Relaxed structures from a DFT study of Bi at the Σ3 (112)[1-10] symmetric tilt grain boundary in fcc Cu

They can include metastable forms and reference structures, such as a clean host or a free molecule. Learned potentials proposed many of the starting structures, and made any amorphous part.

A periodic cell (BiCu231), relaxed in r2SCAN with the first 20 atoms held:
232
Lattice="5.0567 6.1932 0 -5.0567 6.1932 0 0 0 42.5377" pbc="T T T"
Cu 0 0.061 0.922
Cu -1.264 4.151 0.874
Cu 1.264 4.15 0.874
Cu -2.528 6.254 0.922
Cu 0 6.254 0.922
Cu 2.528 6.254 0.922
Cu -1.264 10.344 0.874
Cu 1.264 10.344 0.874
Cu -2.529 3.63 40.982
Cu 0 3.63 40.982
Cu 2.529 3.63 40.982
Cu 0 9.823 40.982
Cu -3.793 5.758 41.424
Cu -1.264 5.758 41.424
Cu 1.264 5.758 41.424
Cu 3.793 5.758 41.424
Cu -1.264 1.926 42.401
Cu 1.264 1.926 42.401
Cu -1.264 8.119 42.401
Cu 1.264 8.119 42.401
Cu 0.001 2.327 2.018
Cu -2.527 8.52 2.017
Cu 0.001 8.52 2.018
Cu 2.529 8.52 2.017
Cu -3.791 6.578 2.949
Cu -1.263 6.578 2.95
Cu 1.266 6.579 2.95
Cu 3.794 6.578 2.949
Cu -2.526 4.494 3.224
Cu 0.003 4.494 3.224
Cu 2.531 4.494 3.224
Cu 0.002 10.687 3.224
Cu -1.262 2.532 4.194
Cu 1.266 2.532 4.194
Cu -1.262 8.725 4.195
Cu 1.266 8.725 4.194
Cu 0.001 0.482 5.014
Cu -2.527 6.676 5.015
Cu 0.001 6.676 5.015
Cu 2.53 6.675 5.014
Cu -1.264 4.611 5.533
Cu 1.265 4.611 5.534
Cu -1.264 10.805 5.534
Cu 1.264 10.805 5.533
Cu 0 2.576 6.373
Cu -2.528 8.77 6.374
Cu 0 8.769 6.374
Cu 2.528 8.769 6.373
Cu -3.794 6.698 7.134
Cu -1.266 6.698 7.134
Cu 1.263 6.698 7.134
Cu 3.791 6.698 7.133
Cu -2.531 4.637 7.772
Cu -0.003 4.637 7.772
Cu 2.525 4.637 7.772
Cu -0.003 10.831 7.772
Cu -1.267 2.583 8.552
Cu 1.261 2.583 8.551
Cu -1.267 8.777 8.552
Cu 1.261 8.776 8.552
Cu -0.004 0.515 9.288
Cu -2.533 6.708 9.288
Cu -0.004 6.708 9.288
Cu 2.525 6.708 9.288
Cu -1.27 4.647 9.975
Cu 1.259 4.647 9.976
Cu 3.787 4.648 9.976
Cu 1.259 10.841 9.975
Cu -0.005 2.587 10.731
Cu -2.534 8.78 10.731
Cu -0.005 8.781 10.731
Cu 2.523 8.781 10.732
Cu -3.799 6.716 11.458
Cu -1.27 6.716 11.458
Cu 1.258 6.717 11.459
Cu 3.786 6.717 11.459
Cu -2.536 4.653 12.162
Cu -0.008 4.653 12.162
Cu 2.521 4.653 12.162
Cu -0.007 10.846 12.162
Cu -1.273 2.592 12.918
Cu 1.256 2.591 12.917
Cu -1.271 8.784 12.917
Cu 1.257 8.785 12.918
Cu -0.009 0.529 13.633
Cu -2.537 6.723 13.631
Cu -0.008 6.722 13.633
Cu 2.52 6.723 13.635
Cu -3.801 4.658 14.34
Cu -1.275 4.658 14.341
Cu 1.253 4.658 14.339
Cu 3.784 4.657 14.339
Cu -0.012 2.595 15.114
Cu -2.539 8.789 15.111
Cu -0.009 8.789 15.114
Cu 2.518 8.789 15.117
Cu -3.803 6.732 15.801
Cu -1.276 6.732 15.802
Cu 1.253 6.731 15.808
Cu 3.781 6.731 15.807
Cu -2.54 4.66 16.514
Cu -0.017 4.661 16.507
Cu 2.517 4.664 16.501
Cu -0.006 10.854 16.507
Cu -1.277 2.599 17.333
Cu 1.252 2.601 17.325
Cu -1.277 8.795 17.325
Cu 1.252 8.792 17.334
Cu -0.009 0.55 17.962
Cu -2.542 6.737 17.958
Cu -0.017 6.743 17.962
Cu 2.515 6.752 17.972
Cu 1.252 4.677 18.646
Cu 3.778 4.677 18.646
Cu -1.278 4.65 18.675
Cu 1.25 10.843 18.676
Cu -0.011 2.643 19.608
Cu -2.543 8.831 19.597
Cu -0.018 8.835 19.607
Cu 2.514 8.836 19.641
Cu -3.806 6.657 20.073
Cu -1.281 6.657 20.073
Cu 1.24 6.726 20.088
Cu 3.787 6.725 20.088
Cu 1.233 4.391 21.013
Cu -1.262 10.583 21.012
Cu -1.277 4.31 21.087
Cu 1.248 10.501 21.087
Cu 1.229 2.142 21.853
Cu -1.255 8.334 21.852
Cu -1.275 2.093 22.096
Cu -2.544 6.158 22.131
Cu 2.514 6.227 22.118
Cu 5.051 6.193 22.149
Cu 1.248 8.285 22.098
Cu -0.024 6.193 22.15
Cu 2.514 4.023 23.107
Cu 0.009 3.867 23.245
Cu -0.038 10.058 23.246
Cu -2.542 3.87 23.27
Cu -3.868 5.724 24.204
Cu -1.219 5.723 24.204
Cu 1.266 5.855 24.183
Cu 3.763 5.856 24.182
Bi -2.537 7.977 24.418
Cu 2.517 7.949 24.547
Cu -0.129 1.746 24.598
Cu 0.109 7.937 24.602
Cu -1.293 3.73 25.534
Cu 1.269 9.923 25.535
Cu 1.193 3.841 25.555
Cu -1.216 10.036 25.556
Cu -0.014 5.867 26.321
Cu 2.516 5.866 26.301
Cu -0.01 12.062 26.321
Cu -2.54 5.79 26.352
Cu -1.285 1.716 26.929
Cu 1.265 7.908 26.931
Cu 1.227 1.728 26.988
Cu -1.247 7.921 26.989
Cu -2.538 3.756 27.744
Cu -0.025 3.777 27.733
Cu 2.518 3.782 27.719
Cu 0.005 9.97 27.734
Cu -3.803 5.841 28.48
Cu -1.273 5.841 28.48
Cu 1.256 5.839 28.463
Cu 3.781 5.839 28.463
Cu -0.02 1.706 29.162
Cu -2.536 7.901 29.159
Cu 0.004 7.899 29.163
Cu 2.521 7.893 29.153
Cu -1.274 3.76 29.918
Cu 1.255 3.76 29.905
Cu -1.271 9.953 29.906
Cu 1.259 9.954 29.918
Cu -2.535 5.82 30.646
Cu -0.005 5.817 30.639
Cu 2.521 5.818 30.634
Cu -0.01 12.011 30.639
Cu -1.273 1.684 31.349
Cu 1.256 1.684 31.344
Cu -1.268 7.878 31.344
Cu 1.261 7.877 31.349
Cu -2.534 3.741 32.097
Cu -0.005 3.741 32.093
Cu 2.522 3.741 32.086
Cu -0.007 9.934 32.093
Cu -3.8 5.799 32.816
Cu -1.268 5.799 32.816
Cu 1.26 5.799 32.814
Cu 3.785 5.8 32.814
Cu -0.005 1.666 33.528
Cu -2.533 7.86 33.524
Cu -0.004 7.859 33.528
Cu 2.524 7.859 33.531
Cu -1.268 3.723 34.28
Cu 1.261 3.723 34.276
Cu -1.269 9.917 34.276
Cu 1.259 9.916 34.28
Cu -2.532 5.781 34.989
Cu -0.002 5.78 34.99
Cu 2.525 5.78 34.991
Cu -0.004 11.973 34.99
Cu -1.267 1.648 35.703
Cu 1.262 1.649 35.701
Cu -1.267 7.842 35.701
Cu 1.261 7.841 35.703
Cu -2.531 3.705 36.476
Cu -0.002 3.704 36.475
Cu 2.526 3.705 36.474
Cu -0.003 9.898 36.475
Cu -3.794 5.758 37.159
Cu -1.266 5.759 37.159
Cu 1.263 5.758 37.16
Cu 3.791 5.758 37.16
Cu 0 1.631 37.866
Cu -2.529 7.825 37.866
Cu -0.001 7.824 37.866
Cu 2.528 7.824 37.867
Cu -1.264 3.684 38.693
Cu 1.264 3.684 38.693
Cu -1.264 9.877 38.693
Cu 1.264 9.877 38.693
Cu -2.528 5.733 39.313
Cu 0 5.733 39.312
Cu 2.528 5.732 39.313
Cu 0 11.926 39.313
Cu -1.263 1.612 40.018
Cu 1.265 1.612 40.018
Cu -1.263 7.805 40.019
Cu 1.265 7.806 40.018

A periodic cell (BiCu231), relaxed in r2SCAN with the first 20 atoms held:
232
Lattice="5.0567 6.1932 0 -5.0567 6.1932 0 0 0 42.5377" pbc="T T T"
Cu 0 0.061 0.922
Cu -1.264 4.151 0.874
Cu 1.264 4.15 0.874
Cu -2.528 6.254 0.922
Cu 0 6.254 0.922
Cu 2.528 6.254 0.922
Cu -1.264 10.344 0.874
Cu 1.264 10.344 0.874
Cu -2.529 3.63 40.982
Cu 0 3.63 40.982
Cu 2.529 3.63 40.982
Cu 0 9.823 40.982
Cu -3.793 5.758 41.424
Cu -1.264 5.758 41.424
Cu 1.264 5.758 41.424
Cu 3.793 5.758 41.424
Cu -1.264 1.926 42.401
Cu 1.264 1.926 42.401
Cu -1.264 8.119 42.401
Cu 1.264 8.119 42.401
Cu 0.001 2.341 2.01
Cu -2.527 8.534 2.009
Cu 0.001 8.534 2.009
Cu 2.53 8.534 2.009
Cu -3.791 6.621 2.958
Cu -1.263 6.621 2.958
Cu 1.266 6.621 2.958
Cu 3.794 6.621 2.958
Cu -2.526 4.54 3.175
Cu 0.003 4.541 3.175
Cu 2.531 4.54 3.173
Cu 0.002 10.734 3.174
Cu -1.262 2.616 4.173
Cu 1.267 2.616 4.173
Cu -1.262 8.809 4.174
Cu 1.266 8.809 4.173
Cu 0.001 0.603 5.014
Cu -2.527 6.797 5.014
Cu 0.002 6.797 5.014
Cu 2.53 6.797 5.014
Cu -3.792 4.733 5.478
Cu -1.263 4.733 5.478
Cu 1.266 4.733 5.478
Cu 3.793 4.733 5.478
Cu 0 2.724 6.345
Cu -2.528 8.917 6.347
Cu 0 8.917 6.347
Cu 2.529 8.917 6.345
Cu -3.794 6.859 7.116
Cu -1.265 6.859 7.115
Cu 1.264 6.859 7.116
Cu 3.792 6.859 7.116
Cu -2.531 4.805 7.725
Cu -0.002 4.806 7.725
Cu 2.527 4.806 7.726
Cu -0.003 10.999 7.727
Cu -1.267 2.766 8.516
Cu 1.261 2.766 8.517
Cu -1.267 8.96 8.518
Cu 1.263 8.959 8.517
Cu -0.004 0.707 9.256
Cu -2.533 6.9 9.254
Cu -0.003 6.9 9.254
Cu 2.526 6.9 9.256
Cu -3.797 4.848 9.936
Cu -1.269 4.848 9.934
Cu 1.26 4.848 9.936
Cu 3.788 4.848 9.939
Cu -0.006 2.8 10.687
Cu -2.535 8.993 10.685
Cu -0.004 8.993 10.686
Cu 2.524 8.994 10.688
Cu -3.799 6.935 11.413
Cu -1.271 6.934 11.412
Cu 1.258 6.934 11.413
Cu 3.786 6.934 11.418
Cu -2.534 4.884 12.132
Cu -0.008 4.883 12.132
Cu 2.52 4.884 12.136
Cu -0.006 11.078 12.136
Cu -1.272 9.027 12.849
Cu -1.272 2.832 12.858
Cu 1.256 2.831 12.854
Cu 1.257 9.024 12.854
Cu -0.008 0.776 13.585
Cu -2.535 6.97 13.578
Cu -0.01 6.969 13.578
Cu 2.52 6.969 13.585
Cu -3.794 4.921 14.325
Cu -1.273 4.917 14.33
Cu 1.248 4.921 14.325
Cu 3.784 4.924 14.33
Cu -0.011 2.867 15.017
Cu -2.538 9.063 15.007
Cu -0.011 9.062 15.007
Cu 2.518 9.06 15.018
Cu -1.275 6.988 15.745
Cu -3.79 7 15.752
Cu 1.24 6.999 15.752
Cu 3.782 7.003 15.764
Cu -2.527 4.951 16.547
Cu -0.024 4.951 16.547
Cu 2.503 4.957 16.514
Cu 0.003 11.151 16.515
Cu 1.262 2.908 17.148
Cu -1.277 9.045 17.134
Cu 1.241 9.1 17.148
Cu -1.277 2.9 17.161
Cu 0.048 0.883 17.921
Cu 2.457 7.075 17.92
Cu -2.519 6.983 17.953
Cu -0.035 6.984 17.954
Cu -3.7 4.99 18.823
Cu 1.148 4.991 18.821
Cu -1.277 5.012 18.922
Bi 3.781 5.125 19.226
Cu -0.018 2.917 19.262
Cu -2.588 8.995 19.272
Cu 0.028 8.995 19.271
Cu 2.517 9.109 19.261
Cu -3.815 7.123 20.218
Cu -1.279 7.129 20.235
Cu 1.257 7.125 20.218
Cu 3.778 7.429 20.442
Cu -1.28 3.616 21.238
Cu 1.242 3.584 21.224
Cu 1.255 9.778 21.222
Cu -1.28 9.601 21.307
Cu -2.555 5.66 21.815
Cu -0.005 5.661 21.814
Cu 2.521 5.667 21.883
Cu -0.025 11.859 21.884
Cu 1.246 1.53 22.621
Cu 1.248 7.725 22.62
Cu -1.281 7.657 22.673
Cu 3.776 7.747 22.757
Cu -2.554 3.614 23.38
Cu -0.007 3.614 23.38
Cu 2.508 3.593 23.392
Cu -0.012 9.785 23.392
Cu -3.806 5.675 24.062
Cu -1.279 5.65 24.065
Cu 1.247 5.676 24.061
Cu 3.778 5.66 24.096
Cu 0.003 1.545 24.849
Cu -2.542 7.732 24.832
Cu -0.015 7.731 24.832
Cu 2.497 7.738 24.85
Cu -1.278 3.605 25.548
Cu 1.252 3.615 25.556
Cu -1.278 9.8 25.562
Cu 1.249 9.808 25.556
Cu -2.54 5.674 26.258
Cu -0.014 5.673 26.258
Cu 2.512 5.674 26.268
Cu -0.009 11.867 26.267
Cu 1.257 1.55 27.014
Cu -1.276 7.74 27.011
Cu 1.247 7.742 27.014
Cu 3.78 7.739 27.011
Cu -2.539 3.615 27.728
Cu -0.013 3.615 27.728
Cu 2.516 3.616 27.734
Cu -0.011 9.809 27.734
Cu -1.275 5.682 28.449
Cu -3.801 5.682 28.452
Cu 1.251 5.682 28.452
Cu 3.782 5.682 28.452
Cu -0.01 1.556 29.186
Cu -2.537 7.749 29.189
Cu -0.011 7.749 29.189
Cu 2.518 7.749 29.186
Cu -1.274 3.623 29.908
Cu 1.253 3.623 29.909
Cu -1.274 9.816 29.91
Cu 1.256 9.816 29.909
Cu -2.536 5.689 30.634
Cu -0.01 5.689 30.634
Cu 2.52 5.689 30.634
Cu -0.009 11.882 30.634
Cu -1.272 1.563 31.361
Cu 1.256 1.563 31.361
Cu -1.272 7.756 31.363
Cu 1.256 7.756 31.361
Cu -2.536 3.63 32.091
Cu -0.008 3.63 32.091
Cu 2.521 3.63 32.091
Cu -0.007 9.823 32.091
Cu -3.799 5.696 32.815
Cu -1.271 5.695 32.815
Cu 1.257 5.695 32.815
Cu 3.786 5.696 32.816
Cu -0.006 1.571 33.534
Cu -2.535 7.765 33.535
Cu -0.006 7.765 33.535
Cu 2.522 7.765 33.534
Cu -1.27 3.638 34.278
Cu 1.259 3.638 34.278
Cu -1.269 9.832 34.278
Cu 1.259 9.832 34.278
Cu -2.533 5.703 34.992
Cu -0.005 5.703 34.992
Cu 2.524 5.703 34.992
Cu -0.004 11.897 34.992
Cu -1.268 1.58 35.706
Cu 1.26 1.58 35.706
Cu -1.268 7.773 35.706
Cu 1.261 7.773 35.706
Cu -2.532 3.647 36.475
Cu -0.003 3.646 36.475
Cu 2.525 3.646 36.475
Cu -0.003 9.84 36.475
Cu -3.795 5.707 37.162
Cu -1.267 5.707 37.162
Cu 1.262 5.707 37.162
Cu 3.79 5.707 37.162
Cu -0.002 1.589 37.87
Cu -2.53 7.782 37.87
Cu -0.001 7.782 37.87
Cu 2.527 7.782 37.87
Cu -1.265 3.654 38.692
Cu 1.263 3.654 38.692
Cu -1.265 9.847 38.692
Cu 1.263 9.847 38.692
Cu -2.529 5.708 39.316
Cu 0 5.708 39.315
Cu 2.528 5.708 39.315
Cu -0.001 11.901 39.315
Cu -1.264 1.598 40.021
Cu 1.265 1.598 40.021
Cu -1.264 7.791 40.021
Cu 1.265 7.791 40.021

A periodic cell (BiCu231), relaxed in r2SCAN with the first 20 atoms held:
232
Lattice="5.0567 6.1932 0 -5.0567 6.1932 0 0 0 42.5377" pbc="T T T"
Cu 0 0.061 0.922
Cu -1.264 4.151 0.874
Cu 1.264 4.15 0.874
Cu -2.528 6.254 0.922
Cu 0 6.254 0.922
Cu 2.528 6.254 0.922
Cu -1.264 10.344 0.874
Cu 1.264 10.344 0.874
Cu -2.529 3.63 40.982
Cu 0 3.63 40.982
Cu 2.529 3.63 40.982
Cu 0 9.823 40.982
Cu -3.793 5.758 41.424
Cu -1.264 5.758 41.424
Cu 1.264 5.758 41.424
Cu 3.793 5.758 41.424
Cu -1.264 1.926 42.401
Cu 1.264 1.926 42.401
Cu -1.264 8.119 42.401
Cu 1.264 8.119 42.401
Cu 0.001 2.324 2.014
Cu -2.527 8.517 2.014
Cu 0.001 8.517 2.014
Cu 2.53 8.517 2.014
Cu -3.791 6.571 2.944
Cu -1.263 6.571 2.944
Cu 1.265 6.571 2.944
Cu 3.794 6.571 2.944
Cu -2.526 4.486 3.223
Cu 0.003 4.486 3.223
Cu 2.531 4.486 3.223
Cu 0.002 10.68 3.224
Cu -1.262 2.519 4.188
Cu 1.266 2.519 4.188
Cu -1.262 8.713 4.188
Cu 1.266 8.712 4.188
Cu 0.001 0.464 5.005
Cu -2.527 6.657 5.006
Cu 0.001 6.657 5.006
Cu 2.529 6.657 5.005
Cu -1.264 4.593 5.528
Cu 1.264 4.593 5.528
Cu -1.264 10.787 5.528
Cu 1.264 10.787 5.528
Cu 0 2.554 6.363
Cu -2.529 8.748 6.363
Cu 0 8.748 6.364
Cu 2.528 8.747 6.363
Cu -3.794 6.674 7.123
Cu -1.266 6.674 7.123
Cu 1.263 6.673 7.122
Cu 3.791 6.674 7.122
Cu -2.531 4.612 7.76
Cu -0.003 4.612 7.76
Cu 2.525 4.612 7.761
Cu -0.003 10.805 7.761
Cu -1.267 2.555 8.537
Cu 1.261 2.555 8.537
Cu -1.267 8.748 8.537
Cu 1.262 8.748 8.537
Cu -0.004 0.486 9.273
Cu -2.532 6.679 9.274
Cu -0.003 6.678 9.273
Cu 2.525 6.679 9.273
Cu -1.269 4.617 9.96
Cu 1.259 4.617 9.96
Cu -1.269 10.81 9.96
Cu 1.259 10.809 9.96
Cu -0.005 2.555 10.713
Cu -2.534 8.747 10.713
Cu -0.005 8.748 10.713
Cu 2.523 8.748 10.714
Cu -3.799 6.682 11.44
Cu -1.27 6.682 11.44
Cu 1.259 6.682 11.441
Cu 3.786 6.682 11.441
Cu -2.536 4.617 12.143
Cu -0.008 4.617 12.142
Cu 2.521 4.617 12.143
Cu -0.007 10.81 12.142
Cu -1.272 2.554 12.895
Cu 1.256 2.553 12.893
Cu -1.271 8.747 12.893
Cu 1.257 8.747 12.894
Cu -0.009 0.49 13.612
Cu -2.537 6.683 13.609
Cu -0.008 6.683 13.611
Cu 2.52 6.682 13.614
Cu -1.275 4.618 14.318
Cu 1.252 4.617 14.315
Cu -1.271 10.81 14.316
Cu 1.256 10.811 14.319
Cu -0.01 2.553 15.084
Cu -2.538 8.747 15.08
Cu -0.01 8.746 15.084
Cu 2.518 8.745 15.084
Cu -3.803 6.688 15.779
Cu -1.275 6.688 15.779
Cu 1.254 6.685 15.786
Cu 3.782 6.685 15.786
Cu -2.54 4.613 16.488
Cu -0.019 4.617 16.483
Cu 2.517 4.622 16.47
Cu -0.004 10.81 16.483
Cu -1.275 2.549 17.286
Cu 1.258 2.555 17.288
Cu -1.283 8.747 17.287
Cu 1.251 8.742 17.286
Cu -0.012 0.5 17.942
Cu -2.542 6.679 17.931
Cu -0.015 6.694 17.942
Cu 2.515 6.712 17.961
Cu 1.26 4.636 18.607
Cu 3.771 4.636 18.607
Cu -1.275 4.585 18.656
Cu 1.249 10.778 18.656
Cu -0.008 2.577 19.529
Cu -0.02 8.771 19.527
Cu -2.543 8.756 19.574
Cu 2.514 8.775 19.564
Cu -3.803 6.56 20.041
Cu -1.284 6.561 20.041
Cu 1.238 6.705 20.101
Cu 3.789 6.704 20.1
Cu 1.182 4.325 20.933
Cu -1.21 10.519 20.933
Cu -1.299 4.167 21.086
Cu 1.27 10.359 21.086
Cu 1.101 2.03 21.777
Cu -1.121 8.225 21.775
Cu -0.04 6.096 22.121
Cu 2.514 6.126 22.091
Cu -2.541 6.155 22.109
Cu 0.013 12.29 22.122
Cu -1.298 1.991 22.326
Cu 1.277 8.184 22.327
Bi 2.517 3.689 23.287
Cu -0.122 3.922 23.312
Cu -2.539 3.951 23.311
Cu 0.1 10.114 23.314
Cu -3.79 5.949 24.21
Cu -1.289 5.95 24.21
Cu 1.224 6 24.208
Cu 3.811 6.001 24.208
Cu 0.002 1.84 24.698
Cu -0.02 8.033 24.704
Cu 2.519 8.048 24.665
Cu -2.538 7.899 24.989
Cu -1.285 3.855 25.555
Cu 1.267 10.047 25.556
Cu 1.202 3.862 25.657
Cu -1.22 10.056 25.657
Cu -0.024 5.939 26.333
Cu 2.52 5.937 26.324
Cu 0.006 12.133 26.333
Cu -2.537 5.892 26.377
Cu -1.277 1.794 26.951
Cu 1.262 7.986 26.952
Cu 1.23 1.787 27.055
Cu -1.245 7.979 27.054
Cu -2.536 3.828 27.756
Cu -0.033 3.845 27.778
Cu 2.521 3.84 27.78
Cu 0.018 10.038 27.779
Cu -3.798 5.897 28.515
Cu -1.272 5.896 28.515
Cu 1.254 5.9 28.48
Cu 3.79 5.901 28.48
Cu -0.022 1.76 29.199
Cu -2.534 7.953 29.215
Cu 0.01 7.953 29.199
Cu 2.523 7.952 29.17
Cu -1.277 3.811 29.948
Cu 1.253 3.812 29.941
Cu -1.264 10.006 29.941
Cu 1.266 10.005 29.948
Cu 2.523 5.869 30.648
Cu -2.533 5.868 30.678
Cu -0.002 5.869 30.666
Cu -0.008 12.062 30.666
Cu -1.275 1.731 31.376
Cu 1.255 1.731 31.378
Cu -1.263 7.924 31.378
Cu 1.266 7.924 31.376
Cu -2.532 3.785 32.125
Cu -0.006 3.785 32.118
Cu 2.524 3.785 32.112
Cu -0.002 9.978 32.118
Cu -3.798 5.839 32.84
Cu -1.266 5.839 32.84
Cu 1.264 5.839 32.832
Cu 3.786 5.839 32.832
Cu -0.005 1.703 33.549
Cu -2.531 7.896 33.547
Cu -0.001 7.896 33.549
Cu 2.525 7.896 33.553
Cu -1.266 3.756 34.301
Cu 1.262 3.756 34.295
Cu -1.267 9.949 34.295
Cu 1.261 9.949 34.301
Cu -2.53 5.81 35.007
Cu 0 5.81 35.005
Cu 2.527 5.81 35.005
Cu -0.004 12.003 35.005
Cu -1.265 1.675 35.718
Cu 1.263 1.676 35.716
Cu -1.265 7.869 35.716
Cu 1.262 7.868 35.719
Cu -2.53 3.727 36.491
Cu 0 3.727 36.489
Cu 2.527 3.727 36.488
Cu -0.002 9.921 36.49
Cu -3.794 5.778 37.169
Cu -1.264 5.778 37.169
Cu 1.264 5.778 37.169
Cu 3.792 5.778 37.17
Cu 0 1.647 37.876
Cu -2.528 7.841 37.875
Cu 0 7.841 37.876
Cu 2.529 7.84 37.876
Cu -1.264 3.695 38.703
Cu 1.264 3.695 38.702
Cu -1.264 9.889 38.702
Cu 1.264 9.889 38.703
Cu -2.528 5.742 39.316
Cu 0.001 5.742 39.316
Cu 2.529 5.742 39.317
Cu 0 11.935 39.317
Cu -1.263 1.616 40.022
Cu 1.266 1.616 40.022
Cu -1.262 7.81 40.022
Cu 1.266 7.81 40.022
